Relaxed structures from a DFT study of N on O's site next to a vacancy of Mg in MgO (Fm-3m)

They can include metastable forms and reference structures, such as a clean host or a free molecule. Learned potentials proposed many of the starting structures, and made any amorphous part.

A periodic cell (Mg79NO79, charge +1, net moment 2 μB), relaxed in HSE06:
159
Lattice="4.2019 8.4039 -8.4039 8.4039 8.4039 4.2019 8.4039 -8.4039 4.2019" pbc="T T T"
O 6.302 6.31 -6.337
Mg 8.417 6.299 -6.282
Mg 8.383 10.501 -6.312
O 8.401 12.604 -6.303
Mg 4.202 6.362 -6.181
Mg 6.227 8.392 -6.152
Mg 10.572 2.035 -4.204
O 8.379 2.113 -4.203
O 2.114 4.202 -4.206
Mg 4.197 4.198 -4.182
O 6.291 4.202 -4.202
Mg 8.416 4.182 -4.202
O 10.491 4.214 -4.21
Mg 12.581 4.234 -4.203
O 4.209 6.281 -4.158
Mg 6.309 6.286 -4.161
O 8.394 6.304 -4.211
Mg 10.501 6.296 -4.206
O 6.319 8.399 -4.154
Mg 8.399 8.404 -4.19
O 10.487 8.403 -4.22
O 8.402 10.511 -4.219
Mg 10.489 10.493 -4.211
O 10.556 12.664 -4.209
Mg 10.564 0.008 -2.158
Mg 12.599 2.041 -2.156
Mg 6.328 0.003 -2.109
O 8.394 0 -2.091
O 2.092 2.05 -2.055
Mg 4.178 2.091 -2.087
O 6.283 2.091 -2.085
Mg 8.42 2.092 -2.114
O 10.512 2.097 -2.103
O 14.698 2.05 -2.145
O 4.192 4.184 -2.083
Mg 6.301 4.192 -2.096
O 8.4 4.191 -2.107
Mg 10.515 4.184 -2.12
O 12.61 4.216 -2.089
Mg 14.69 4.224 -2.091
O 6.303 6.291 -2.093
Mg 8.407 6.289 -2.114
O 10.505 6.3 -2.117
Mg 12.604 6.302 -2.107
O 14.7 6.311 -2.096
Mg 16.797 6.321 -2.105
O 8.41 8.408 -2.118
Mg 10.506 8.401 -2.122
O 12.603 8.403 -2.11
Mg 14.705 8.403 -2.103
Mg 8.404 10.521 -2.111
O 10.513 10.521 -2.125
Mg 12.602 10.486 -2.094
O 14.691 10.505 -2.1
Mg 16.82 10.489 -2.086
Mg 10.513 12.628 -2.113
Mg 14.707 12.582 -2.076
O 12.616 12.653 -2.148
O 12.614 -0.009 -1.911
Mg 8.386 8.423 -0.069
O 10.524 8.4 -0.053
Mg 6.341 -2.119 0.002
O 8.416 -2.105 -0.009
Mg 10.502 -2.089 0.011
Mg 4.386 0.006 0.003
O 6.345 0.005 0.006
Mg 8.432 0.002 -0.011
O 10.493 -0.001 0.022
O 4.139 2.048 0.007
Mg 6.329 2.119 0.002
O 8.409 2.115 0.007
Mg 10.518 2.092 -0.012
O 12.611 2.118 0.026
Mg 14.692 2.111 0.016
Mg 2.026 2.271 0.002
Mg 4.205 4.219 0.008
O 6.3 4.196 0.012
Mg 8.41 4.198 -0.02
O 10.503 4.205 0.002
Mg 12.604 4.19 -0.01
O 14.703 4.197 -0.004
Mg 16.799 4.21 -0.007
Mg 6.3 6.314 -0.008
O 8.413 6.281 -0.042
Mg 10.514 6.287 -0.045
O 12.599 6.309 0.008
Mg 14.698 6.304 -0.002
O 16.771 6.293 -0.002
Mg 18.798 6.392 -0.003
Mg 12.603 8.404 -0.017
O 14.68 8.408 0.014
Mg 16.783 8.428 -0.003
O 18.777 8.398 -0.003
Mg 10.491 10.516 -0.022
O 12.591 10.505 0.003
Mg 14.7 10.507 0.008
Mg 12.581 0.019 0.069
O 8.413 8.394 1.91
Mg 10.43 8.392 1.948
O 4.136 -0.009 2.044
Mg 8.405 6.362 1.979
Mg 6.321 -4.217 2.112
O 8.414 -4.188 2.086
Mg 10.492 -4.182 2.095
O 6.298 -2.092 2.092
Mg 8.41 -2.102 2.098
O 10.507 -2.097 2.105
Mg 12.604 -2.105 2.12
Mg 6.33 -0.003 2.111
O 8.403 -0.001 2.102
Mg 10.502 -0.002 2.109
O 12.602 0.002 2.119
Mg 14.703 0.002 2.112
O 6.298 2.102 2.098
Mg 8.411 2.082 2.086
O 10.5 2.105 2.108
Mg 12.61 2.104 2.109
O 14.711 2.111 2.104
Mg 6.307 4.221 2.108
O 8.414 4.249 2.146
Mg 10.506 4.181 2.076
O 12.6 4.214 2.121
Mg 14.713 4.204 2.099
O 16.818 4.216 2.085
O 6.336 6.308 2.127
O 10.504 6.311 2.136
Mg 12.615 6.303 2.083
O 14.697 6.311 2.108
Mg 16.807 6.316 2.102
O 18.946 6.31 2.071
O 12.536 8.394 2.164
O 8.427 -6.172 4.202
O 10.522 -4.15 4.207
O 8.398 -2.09 4.197
Mg 10.506 -2.086 4.204
O 12.616 -2.1 4.212
Mg 8.405 -0.013 4.199
O 10.504 -0.002 4.202
Mg 12.62 0 4.215
O 14.699 -0.003 4.183
O 8.397 2.067 4.196
Mg 10.522 2.067 4.205
O 12.61 2.1 4.207
Mg 14.728 2.087 4.211
O 16.822 2.119 4.175
Mg 8.402 4.046 4.2
Mg 12.658 4.148 4.208
O 10.483 4.17 4.203
O 14.712 4.205 4.201
Mg 16.816 4.193 4.205
Mg 10.676 6.1 4.203
O 12.614 6.338 4.205
O 8.613 6.734 4.202
N 9.335 7.799 4.202
O 12.587 -0.001 6.294
O 14.714 2.098 6.302
O 12.598 4.206 6.287
Mg 14.765 0.008 6.355
Mg 16.803 2.041 6.358

A periodic cell (Mg79NO79, charge -1, net moment 2 μB), relaxed in HSE06:
159
Lattice="4.2019 8.4039 -8.4039 8.4039 8.4039 4.2019 8.4039 -8.4039 4.2019" pbc="T T T"
Mg 4.217 8.417 -8.393
Mg 4.203 6.308 -6.3
O 6.303 6.296 -6.303
Mg 6.303 8.395 -6.303
Mg 8.335 10.573 -6.3
O 8.394 2.095 -4.206
Mg 10.514 2.108 -4.192
Mg 4.204 4.203 -4.203
O 6.304 4.203 -4.202
Mg 8.398 4.203 -4.204
O 10.479 4.201 -4.22
Mg 12.659 4.198 -4.151
O 4.204 6.303 -4.203
Mg 6.299 6.307 -4.198
O 8.394 6.303 -4.203
Mg 10.486 6.296 -4.219
O 6.299 8.389 -4.186
Mg 8.388 8.417 -4.213
O 10.502 8.405 -4.2
O 8.404 10.508 -4.199
Mg 10.495 10.512 -4.212
O 10.53 12.605 -4.183
Mg 6.3 0.003 -2.088
O 8.4 -0.001 -2.099
Mg 10.517 0.014 -2.101
O 12.594 -0.014 -2.102
O 14.706 1.971 -2.101
O 2.105 2.088 -2.122
Mg 4.191 2.11 -2.09
O 6.299 2.096 -2.102
Mg 8.4 2.097 -2.098
O 10.486 2.092 -2.104
Mg 12.674 2.169 -2.104
O 4.213 4.206 -2.117
Mg 6.289 4.203 -2.086
O 8.391 4.202 -2.105
Mg 10.474 4.189 -2.106
O 12.462 4.219 -2.112
Mg 12.514 6.242 -2.145
O 6.293 6.305 -2.09
Mg 8.392 6.309 -2.103
O 10.469 6.32 -2.109
N 14.706 6.265 -2.1
O 8.397 8.408 -2.1
Mg 10.492 8.405 -2.108
O 12.624 8.385 -2.108
O 16.788 8.385 -2.093
Mg 14.706 8.512 -2.101
Mg 8.391 10.511 -2.109
O 10.509 10.496 -2.102
Mg 12.594 10.514 -2.105
O 14.706 10.524 -2.101
Mg 10.497 12.603 -2.107
O 12.61 12.605 -2.097
Mg 14.706 12.614 -2.101
Mg 14.707 2.168 -0.066
Mg 12.68 4.209 -0.075
Mg 16.754 4.198 -0.051
Mg 6.298 -2.094 0.007
O 8.404 -2.096 0
Mg 10.509 -2.094 -0.006
O 2.104 -0.015 -0.016
Mg 4.19 0.014 0.012
O 6.301 0.009 0.003
Mg 8.404 0.007 0
O 10.506 0.009 -0.003
Mg 12.617 0.014 -0.012
O 4.199 2.109 0.002
Mg 6.289 2.115 0.014
O 8.403 2.102 0
Mg 10.518 2.115 -0.014
O 12.608 2.109 -0.002
O 6.317 4.208 -0.007
Mg 8.404 4.202 0
O 10.49 4.208 0.007
Mg 6.305 6.294 0.006
O 8.404 6.307 0
Mg 10.502 6.294 -0.005
O 12.638 6.305 -0.034
O 16.835 6.305 0.028
Mg 18.927 6.296 0.018
Mg 8.404 8.404 0
O 10.513 8.394 -0.009
Mg 12.615 8.389 -0.008
O 14.712 8.387 -0.017
Mg 16.812 8.395 0.006
O 18.911 8.405 -0.001
Mg 10.506 10.495 -0.004
O 12.613 10.497 -0.009
Mg 14.705 10.515 0.014
O 10.511 12.602 -0.008
Mg 2.1 2.168 0.066
Mg 4.127 4.209 0.076
O 14.716 4.217 0.145
Mg 14.749 6.241 0.088
Mg 6.31 -4.205 2.107
O 8.389 -4.204 2.078
Mg 10.504 -4.217 2.071
Mg 4.2 -2.096 2.099
O 6.296 -2.099 2.093
Mg 8.389 -2.109 2.087
O 10.501 -2.084 2.068
Mg 12.603 -2.109 2.097
O 4.213 -0.013 2.102
Mg 6.29 0.014 2.101
O 8.407 -0.001 2.1
Mg 10.507 0.003 2.089
O 12.598 -0.004 2.107
Mg 14.7 0.01 2.095
O 6.321 2.092 2.105
Mg 8.407 2.097 2.098
O 10.508 2.096 2.102
Mg 12.616 2.11 2.09
O 14.702 2.088 2.123
O 4.345 4.218 2.113
Mg 6.333 4.189 2.107
O 8.416 4.202 2.105
Mg 10.518 4.203 2.086
O 12.594 4.206 2.118
Mg 14.706 4.187 2.132
O 16.822 4.2 2.125
O 6.338 6.32 2.11
Mg 8.416 6.309 2.103
O 10.514 6.305 2.09
Mg 12.608 6.295 2.105
O 14.71 6.32 2.135
Mg 16.822 6.295 2.116
O 18.915 6.305 2.109
O 8.41 8.408 2.1
Mg 10.511 8.414 2.107
O 12.613 8.4 2.095
O 10.495 -4.187 4.057
Mg 10.462 -2.162 4.115
O 8.403 -6.299 4.199
O 8.376 -2.099 4.174
O 12.573 -2.099 4.236
Mg 8.399 -0.008 4.196
O 10.499 -0.017 4.219
Mg 12.596 -0.015 4.21
O 14.698 -0.01 4.211
O 8.413 2.095 4.206
Mg 10.506 2.111 4.188
O 12.598 2.093 4.212
Mg 14.705 2.091 4.206
O 16.807 2.092 4.202
Mg 8.409 4.203 4.204
O 10.503 4.203 4.202
Mg 12.603 4.203 4.203
O 14.7 4.198 4.211
Mg 16.807 4.196 4.202
O 8.413 6.303 4.204
Mg 10.508 6.307 4.198
O 12.603 6.303 4.203
Mg 12.697 -2.162 6.347
Mg 14.719 0.001 6.31
Mg 12.617 2.11 6.307
O 14.702 2.092 6.304
Mg 16.82 2.108 6.311
O 12.601 4.201 6.3

A periodic cell (Mg79NO79, charge -2, net moment 1 μB), relaxed in HSE06:
159
Lattice="4.2019 8.4039 -8.4039 8.4039 8.4039 4.2019 8.4039 -8.4039 4.2019" pbc="T T T"
Mg 4.197 6.305 -6.302
O 6.302 6.294 -6.303
Mg 6.302 8.392 -6.303
Mg 8.337 10.573 -6.302
Mg 12.615 0.012 -4.191
O 8.399 2.1 -4.203
Mg 10.514 2.109 -4.191
Mg 4.203 4.201 -4.202
O 6.306 4.201 -4.206
Mg 8.403 4.201 -4.204
O 10.481 4.2 -4.219
O 4.205 6.301 -4.205
Mg 6.303 6.305 -4.198
O 8.4 6.301 -4.206
Mg 10.507 6.295 -4.202
O 6.303 8.387 -4.189
Mg 8.394 8.416 -4.213
O 10.501 8.406 -4.202
Mg 12.611 8.388 -4.196
O 8.403 10.507 -4.201
Mg 10.495 10.513 -4.213
O 10.528 12.604 -4.185
Mg 12.606 12.605 -4.2
O 12.608 14.705 -4.198
Mg 12.673 4.21 -4.135
O 8.401 -0.002 -2.098
Mg 10.512 0.009 -2.103
O 12.593 -0.017 -2.101
O 14.706 1.964 -2.101
O 2.102 2.087 -2.122
Mg 4.191 2.109 -2.091
O 6.302 2.1 -2.098
Mg 8.4 2.094 -2.1
O 10.483 2.087 -2.102
Mg 12.671 2.169 -2.101
O 4.218 4.2 -2.125
Mg 6.293 4.202 -2.089
O 8.396 4.201 -2.106
Mg 10.482 4.198 -2.103
O 12.456 4.2 -2.102
Mg 12.624 6.239 -2.102
Mg 16.788 6.239 -2.1
O 6.31 6.304 -2.105
Mg 8.401 6.309 -2.103
O 10.481 6.318 -2.103
N 14.706 6.343 -2.101
O 8.402 8.409 -2.102
Mg 10.505 8.399 -2.106
O 12.598 8.421 -2.102
Mg 14.706 8.445 -2.101
Mg 8.392 10.515 -2.112
O 10.502 10.504 -2.102
Mg 12.597 10.505 -2.103
O 14.706 10.515 -2.101
Mg 10.492 12.606 -2.11
O 12.609 12.605 -2.097
Mg 14.706 12.606 -2.101
Mg 14.706 2.169 -0.066
Mg 12.672 4.21 -0.068
Mg 16.74 4.209 -0.066
Mg 6.3 -2.094 0.002
O 8.403 -2.097 0
Mg 10.507 -2.094 -0.002
O 2.1 -0.017 -0.012
Mg 4.191 0.012 0.01
O 6.301 0.005 0.001
Mg 8.403 0.002 0
O 10.506 0.005 -0.001
Mg 12.616 0.012 -0.01
O 4.202 2.103 0
Mg 6.292 2.111 0.012
O 8.403 2.097 0
Mg 10.515 2.111 -0.012
O 12.605 2.103 0
O 6.326 4.201 -0.012
Mg 8.403 4.2 0
O 10.481 4.201 0.012
Mg 14.706 6.239 -0.019
Mg 6.299 6.294 0.003
O 8.403 6.307 0
Mg 10.508 6.294 -0.003
O 12.577 6.304 0.027
O 16.835 6.304 0.028
Mg 18.905 6.295 0
Mg 8.403 8.406 0
O 10.502 8.402 -0.002
Mg 12.611 8.388 -0.006
O 14.705 8.421 0.007
Mg 16.802 8.387 -0.005
O 18.911 8.406 0
Mg 10.504 10.498 -0.003
O 12.606 10.504 -0.005
Mg 14.704 10.505 0.009
O 10.509 12.605 -0.008
Mg 2.101 2.169 0.066
Mg 4.135 4.21 0.068
O 14.705 4.2 0.149
Mg 6.315 -4.202 2.11
O 8.391 -4.203 2.077
Mg 10.506 -4.206 2.079
Mg 4.206 -2.099 2.1
O 6.298 -2.1 2.094
Mg 8.406 -2.11 2.105
O 10.507 -2.086 2.077
Mg 12.605 -2.109 2.104
O 4.214 -0.017 2.101
Mg 6.295 0.009 2.103
O 8.406 -0.002 2.099
Mg 10.509 -0.005 2.102
O 12.606 0.003 2.098
Mg 14.704 0.009 2.093
O 6.324 2.087 2.102
Mg 8.406 2.094 2.1
O 10.505 2.1 2.099
Mg 12.616 2.109 2.091
O 14.705 2.087 2.122
O 4.351 4.2 2.102
Mg 6.324 4.198 2.103
O 8.411 4.201 2.106
Mg 10.514 4.202 2.089
O 12.588 4.2 2.125
Mg 14.704 4.198 2.123
O 16.819 4.201 2.125
O 6.326 6.318 2.103
Mg 8.406 6.309 2.103
O 10.497 6.304 2.105
Mg 12.606 6.295 2.098
O 14.704 6.318 2.125
Mg 16.804 6.294 2.097
O 18.912 6.304 2.108
O 8.405 8.409 2.102
Mg 10.507 8.413 2.109
O 12.605 8.406 2.104
Mg 14.702 8.399 2.1
O 10.505 -4.204 4.053
O 8.403 -6.301 4.201
Mg 10.505 -2.165 4.221
O 8.376 -2.1 4.174
O 12.633 -2.1 4.175
O 10.505 0.017 4.195
Mg 12.6 -0.016 4.208
O 14.709 -0.002 4.204
O 8.408 2.1 4.203
Mg 10.507 2.101 4.193
O 12.604 2.1 4.207
Mg 14.707 2.094 4.205
O 16.807 2.097 4.202
O 10.5 4.201 4.206
Mg 12.603 4.201 4.202
O 14.701 4.201 4.21
Mg 16.807 4.2 4.202
Mg 10.504 6.305 4.198
O 12.602 6.301 4.205
O 12.613 0.017 6.304
Mg 14.705 -0.005 6.308
Mg 12.614 2.101 6.305
O 14.709 2.1 6.304
Mg 16.819 2.111 6.314
O 12.602 4.201 6.299

A periodic cell (Mg79NO79, charge +1, net moment 2 μB), relaxed in DD-r2SCAN (33.3% exact exchange):
159
Lattice="4.1658 8.3316 -8.3316 8.3316 8.3316 4.1658 8.3316 -8.3316 4.1658" pbc="T T T"
O 6.246 6.26 -6.285
Mg 8.312 10.413 -6.255
Mg 8.343 6.246 -6.228
Mg 4.163 6.305 -6.13
Mg 6.174 8.323 -6.093
Mg 10.48 2.02 -4.167
O 8.308 2.095 -4.166
Mg 8.343 4.148 -4.165
O 2.095 4.166 -4.168
O 6.237 4.167 -4.165
O 10.401 4.178 -4.172
Mg 12.473 4.198 -4.166
Mg 10.41 6.244 -4.168
O 8.321 6.252 -4.174
Mg 8.327 8.333 -4.153
O 10.397 8.333 -4.182
O 8.329 10.422 -4.181
Mg 10.4 10.406 -4.173
O 10.464 12.554 -4.171
Mg 4.161 4.163 -4.146
O 4.172 6.229 -4.122
Mg 6.253 6.234 -4.125
O 6.263 8.328 -4.116
Mg 6.273 0.004 -2.09
O 8.323 0.001 -2.072
Mg 10.472 0.01 -2.136
Mg 12.489 2.026 -2.135
O 14.572 2.034 -2.124
Mg 4.143 2.075 -2.069
O 6.229 2.074 -2.067
Mg 8.347 2.076 -2.095
O 10.42 2.081 -2.083
O 4.156 4.149 -2.064
Mg 10.424 4.15 -2.1
Mg 6.247 4.158 -2.077
O 8.327 4.157 -2.087
O 12.501 4.18 -2.071
Mg 14.564 4.189 -2.072
O 16.66 4.164 -2.081
O 6.249 6.238 -2.074
Mg 8.334 6.237 -2.095
O 10.414 6.247 -2.098
Mg 12.496 6.249 -2.087
O 14.573 6.258 -2.077
Mg 16.654 6.267 -2.085
O 8.337 8.337 -2.099
Mg 10.416 8.331 -2.103
O 12.495 8.332 -2.09
Mg 14.578 8.332 -2.083
O 16.646 8.332 -2.09
Mg 8.331 10.431 -2.091
O 10.422 10.431 -2.105
Mg 12.493 10.399 -2.075
O 14.565 10.416 -2.08
Mg 16.675 10.4 -2.067
Mg 10.42 12.52 -2.092
O 12.508 12.543 -2.125
Mg 14.58 12.475 -2.057
O 2.074 2.033 -2.037
O 12.506 -0.01 -1.897
Mg 8.313 8.35 -0.067
O 10.432 8.329 -0.052
Mg 6.286 -2.099 0.003
O 8.343 -2.085 -0.007
Mg 10.411 -2.07 0.012
Mg 4.349 0.008 0.004
O 6.29 0.006 0.007
Mg 8.359 0.004 -0.009
O 10.403 0 0.023
O 4.104 2.032 0.007
Mg 6.274 2.101 0.002
O 8.336 2.098 0.008
Mg 10.427 2.075 -0.011
O 12.502 2.1 0.026
Mg 14.565 2.094 0.018
Mg 2.01 2.253 0.003
Mg 4.168 4.184 0.009
O 6.245 4.161 0.013
Mg 8.337 4.163 -0.017
O 10.412 4.171 0.004
Mg 12.495 4.156 -0.008
O 14.576 4.163 -0.002
Mg 16.656 4.176 -0.004
O 8.34 6.229 -0.039
Mg 10.422 6.234 -0.043
O 16.63 6.241 0
Mg 6.246 6.26 -0.006
O 12.489 6.256 0.009
Mg 14.572 6.251 0
Mg 18.648 6.338 -0.001
Mg 12.495 8.333 -0.016
O 14.554 8.337 0.015
O 18.621 8.327 -0.001
Mg 16.64 8.355 -0.002
Mg 10.401 10.426 -0.02
O 12.483 10.416 0.005
Mg 14.574 10.417 0.009
Mg 12.472 0.019 0.069
O 8.341 8.322 1.899
Mg 10.341 8.323 1.928
O 4.1 -0.007 2.028
Mg 8.329 6.305 1.967
Mg 6.265 -4.179 2.095
O 8.34 -4.152 2.071
Mg 10.402 -4.146 2.079
O 6.243 -2.072 2.075
Mg 8.337 -2.082 2.081
O 10.416 -2.078 2.088
Mg 12.495 -2.085 2.103
Mg 6.275 -0.001 2.094
O 8.331 0 2.085
Mg 10.411 -0.001 2.092
O 12.493 0.003 2.103
Mg 14.576 0.003 2.096
O 6.243 2.085 2.081
Mg 8.338 2.067 2.07
O 10.41 2.088 2.091
Mg 12.5 2.087 2.093
O 14.584 2.094 2.088
Mg 10.415 4.146 2.059
Mg 6.252 4.185 2.09
O 8.341 4.211 2.126
O 12.491 4.18 2.103
Mg 14.586 4.169 2.083
O 16.673 4.18 2.07
O 6.278 6.254 2.107
O 10.412 6.261 2.122
Mg 12.506 6.25 2.067
O 14.571 6.258 2.091
Mg 16.664 6.262 2.085
O 18.779 6.256 2.059
O 12.428 8.324 2.145
O 14.572 -0.002 4.149
O 16.676 2.1 4.142
O 8.356 -6.122 4.167
O 10.43 -4.114 4.172
O 8.325 -2.071 4.163
Mg 10.415 -2.067 4.17
O 12.506 -2.081 4.177
Mg 8.333 -0.011 4.165
O 10.413 0 4.168
Mg 12.51 0.001 4.18
O 8.325 2.053 4.161
Mg 10.431 2.05 4.171
O 12.501 2.083 4.172
Mg 14.6 2.071 4.176
Mg 8.33 4.021 4.165
O 10.395 4.133 4.168
Mg 12.546 4.115 4.173
O 14.585 4.17 4.166
Mg 16.67 4.158 4.17
Mg 10.576 6.048 4.168
O 12.501 6.286 4.169
O 8.513 6.632 4.167
N 9.209 7.712 4.167
O 14.586 2.082 6.248
O 12.489 4.172 6.235
Mg 14.636 0.009 6.3
Mg 16.657 2.025 6.303

A periodic cell (Mg79NO79, charge -1, net moment 2 μB), relaxed in DD-r2SCAN (33.3% exact exchange):
159
Lattice="4.1658 8.3316 -8.3316 8.3316 8.3316 4.1658 8.3316 -8.3316 4.1658" pbc="T T T"
Mg 4.181 8.344 -8.32
O 6.248 6.241 -6.248
Mg 4.168 6.252 -6.245
Mg 6.248 8.322 -6.248
Mg 8.264 10.482 -6.245
O 8.322 2.076 -4.169
Mg 10.424 2.089 -4.155
Mg 4.168 4.165 -4.166
O 6.249 4.165 -4.165
Mg 8.325 4.165 -4.167
O 10.389 4.164 -4.183
O 4.168 6.247 -4.167
O 8.321 6.247 -4.167
Mg 10.395 6.241 -4.183
Mg 6.245 6.252 -4.161
O 6.245 8.316 -4.15
Mg 8.316 8.344 -4.176
O 10.411 8.332 -4.163
O 8.332 10.417 -4.162
Mg 10.404 10.421 -4.175
Mg 12.549 4.161 -4.115
O 10.439 12.496 -4.147
Mg 6.246 0.002 -2.07
O 8.328 -0.002 -2.081
Mg 10.427 0.013 -2.082
O 12.486 -0.014 -2.083
O 14.58 1.955 -2.082
O 2.087 2.069 -2.103
Mg 4.155 2.09 -2.071
O 6.245 2.077 -2.084
Mg 8.328 2.078 -2.079
O 10.396 2.073 -2.086
Mg 12.564 2.15 -2.085
O 4.176 4.169 -2.098
Mg 6.235 4.165 -2.068
O 8.318 4.164 -2.086
Mg 10.383 4.151 -2.087
O 12.355 4.182 -2.093
O 6.24 6.249 -2.072
Mg 12.4 6.188 -2.126
N 14.58 6.201 -2.082
Mg 8.319 6.254 -2.084
O 10.377 6.264 -2.091
O 8.325 8.334 -2.081
Mg 10.401 8.332 -2.089
O 12.516 8.31 -2.09
O 16.644 8.31 -2.075
Mg 14.58 8.439 -2.082
Mg 8.319 10.42 -2.09
O 10.418 10.404 -2.083
Mg 12.485 10.422 -2.086
O 14.58 10.432 -2.082
Mg 10.407 12.493 -2.088
O 12.502 12.495 -2.079
Mg 14.58 12.505 -2.082
Mg 14.581 2.149 -0.064
Mg 12.57 4.171 -0.073
Mg 6.243 -2.077 0.007
O 8.331 -2.08 0.001
Mg 10.419 -2.077 -0.006
O 2.086 -0.015 -0.014
Mg 4.154 0.013 0.013
O 6.247 0.007 0.004
Mg 8.331 0.006 0.001
O 10.416 0.007 -0.002
Mg 12.508 0.013 -0.011
O 4.164 2.089 0.002
Mg 6.235 2.095 0.014
O 8.331 2.083 0.001
Mg 10.427 2.095 -0.013
O 12.499 2.089 -0.001
O 6.262 4.171 -0.006
Mg 8.331 4.165 0.001
O 10.4 4.171 0.007
Mg 16.61 4.161 -0.05
Mg 6.249 6.239 0.005
Mg 10.413 6.239 -0.004
O 12.529 6.25 -0.032
Mg 18.765 6.241 0.018
O 8.331 6.251 0.001
O 16.69 6.251 0.028
Mg 8.331 8.33 0.001
O 10.422 8.321 -0.008
Mg 12.506 8.315 -0.007
O 14.586 8.312 -0.017
Mg 16.668 8.322 0.006
O 18.748 8.332 -0.001
Mg 10.415 10.403 -0.003
O 12.504 10.405 -0.009
Mg 14.578 10.423 0.015
O 10.42 12.492 -0.008
Mg 2.082 2.149 0.066
Mg 4.092 4.171 0.074
O 14.589 4.18 0.144
Mg 14.621 6.187 0.094
O 10.41 -2.067 2.049
Mg 6.255 -4.17 2.09
O 8.317 -4.168 2.061
Mg 10.414 -4.182 2.053
Mg 4.163 -2.079 2.081
O 6.241 -2.082 2.076
Mg 8.316 -2.092 2.069
Mg 12.495 -2.091 2.08
O 4.176 -0.014 2.085
Mg 6.235 0.013 2.084
O 8.334 -0.002 2.082
Mg 10.417 0.002 2.071
O 12.49 -0.005 2.09
Mg 14.574 0.009 2.077
O 6.267 2.073 2.087
Mg 8.335 2.078 2.08
O 10.417 2.077 2.085
Mg 12.508 2.09 2.072
O 14.576 2.069 2.105
Mg 14.58 4.149 2.114
O 4.308 4.182 2.095
Mg 6.28 4.151 2.089
O 8.344 4.164 2.087
Mg 10.427 4.165 2.069
O 12.486 4.169 2.1
O 16.677 4.163 2.106
O 10.423 6.249 2.074
Mg 12.499 6.24 2.087
Mg 16.678 6.24 2.098
O 18.753 6.25 2.091
O 6.285 6.264 2.092
Mg 8.344 6.254 2.086
O 14.584 6.264 2.118
O 8.337 8.334 2.082
Mg 10.42 8.341 2.09
O 12.504 8.327 2.077
O 10.405 -4.151 4.023
O 8.304 -2.081 4.139
Mg 10.373 -2.145 4.073
O 8.33 -6.247 4.163
O 12.465 -2.082 4.2
Mg 8.326 -0.01 4.161
O 10.408 -0.019 4.184
Mg 12.488 -0.017 4.174
O 14.572 -0.01 4.175
O 8.34 2.076 4.17
Mg 10.416 2.091 4.153
O 12.489 2.073 4.176
Mg 14.579 2.072 4.17
O 16.663 2.074 4.166
Mg 8.337 4.165 4.169
O 10.413 4.165 4.167
Mg 12.494 4.165 4.167
O 14.574 4.16 4.176
Mg 16.663 4.159 4.166
O 8.341 6.247 4.168
O 12.495 6.247 4.168
Mg 10.417 6.252 4.163
O 12.492 4.164 6.246
Mg 12.594 -2.144 6.293
Mg 14.593 0 6.256
Mg 12.509 2.09 6.253
O 14.575 2.073 6.25
Mg 16.675 2.088 6.258
